Relaxed structures from a DFT study of these cases:
- an inhibitor layer of dichlorodimethylsilane (bound by SiMe2Cl2 + H* → SiC2H6Cl* + HCl) on amorphous Si3N4 with 4.3 NH2 and 4.3 NH per nm²
- a full inhibitor layer of dichlorodimethylsilane (bound by SiMe2Cl2 + H* → SiC2H6Cl* + HCl) on amorphous Si3N4 with 4.3 NH2 and 4.3 NH per nm²

They can include metastable forms and reference structures, such as a clean host or a free molecule. Learned potentials proposed many of the starting structures, and made any amorphous part.

A slab (H28N46Si31), relaxed in r2SCAN+rVV10 with the first 39 atoms held:
105
Lattice="10.7284 0 0 0.5929 10.8538 0 0 0 25" pbc="T T F"
H 2.188 4.547 6
H 5.754 2.33 6.18
H 10.494 4.261 6.169
H 3.997 7.335 6.398
H 6.981 8.052 6.418
H 3.483 2.948 6.589
H 6.258 10.457 6.727
H 5.228 4.859 6.786
Si 1.007 4.577 6.898
H 1.956 8.568 7.009
H 10.335 1.802 7.179
N 3.734 6.919 7.282
Si 5.192 1.868 7.478
N 3.711 2.662 7.536
N 8.811 6.255 7.483
H 2.967 10.382 7.474
N 5.474 0.144 7.553
H 8.732 0.884 7.606
H 11.187 8.916 7.608
N 0.959 6.191 7.706
Si 7.428 7.49 7.714
N 8.138 0.096 7.828
Si 4.791 5.75 7.882
Si 2.231 7.385 7.867
N 10.335 8.554 8.019
N 1.193 3.546 8.275
Si 10.277 6.88 8.401
N 3.258 10.443 8.433
Si 10.619 2.415 8.501
N 6.178 6.616 8.522
Si 6.697 0.455 8.707
N 6.376 2.136 8.839
Si 2.889 3.427 8.774
Si 9.291 9.658 8.783
Si 8.696 4.95 8.914
N 7.897 8.588 8.904
N 9.094 3.269 8.985
N 3.942 4.813 9.137
N 2.371 7.853 9.543
Si 2.26 0.794 9.616
N 0.538 1.137 9.562
Si 3.485 9.261 9.629
Si 7.496 3.029 9.837
N 9.804 5.959 9.787
N 7.274 4.74 9.891
N 3.076 2.26 9.996
N 4.979 8.626 10.001
Si 6.638 8.916 10.039
Si 6.424 6.199 10.216
N 7.1 10.53 10.344
N 9.643 10.519 10.317
Si 3.916 5.1 10.822
N 3.424 10.559 10.807
Si 10.523 0.268 10.898
Si 1.961 7.07 11.101
N 7.041 7.587 11.095
N 5.013 6.284 11.249
N 2.29 5.348 11.266
Si 10.04 5.742 11.45
N 7.787 2.46 11.458
Si 8.421 10.338 11.511
Si 3.652 2.448 11.62
N 4.63 3.794 11.596
Si 4.698 7.944 11.616
N 0.962 9.683 11.612
N 10.531 4.113 11.833
N 11.107 7.057 11.76
N 3.031 7.994 12.143
N 4.74 1.269 12.238
N 10.478 1.355 12.27
Si 9.434 2.775 12.275
Si 4.377 10.706 12.261
Si 1.47 4.263 12.397
Si 10.634 8.578 12.424
N 8.955 8.864 12.379
Si 6.447 1.776 12.54
H 5.077 4.027 12.475
N 8.726 6.02 12.51
Si 7.919 7.505 12.541
N 2.223 2.694 12.58
N 5.264 9.278 12.585
Si 2.143 9.368 12.839
N 7.383 0.392 12.899
Si 1.269 1.398 13.224
H 8.588 5.321 13.232
N 2.944 10.831 13.316
H 5.749 9.114 13.461
H 7.841 10.671 13.718
N 6.19 2.856 13.84
N 9.001 3.203 13.908
N 0.857 8.816 13.878
N 1.619 4.981 13.954
N 7.032 7.624 14.034
H 1.307 5.936 14.06
H 6.903 3.477 14.19
H 6.411 6.854 14.252
H 8.555 2.444 14.413
H 5.354 2.801 14.396
H 9.848 3.428 14.421
H 0.962 8.151 14.629
H 1.357 4.414 14.748
N 0.784 1.83 14.832
H 7.619 7.797 14.84
H 10.74 1.271 15.175
H 1.544 1.734 15.494
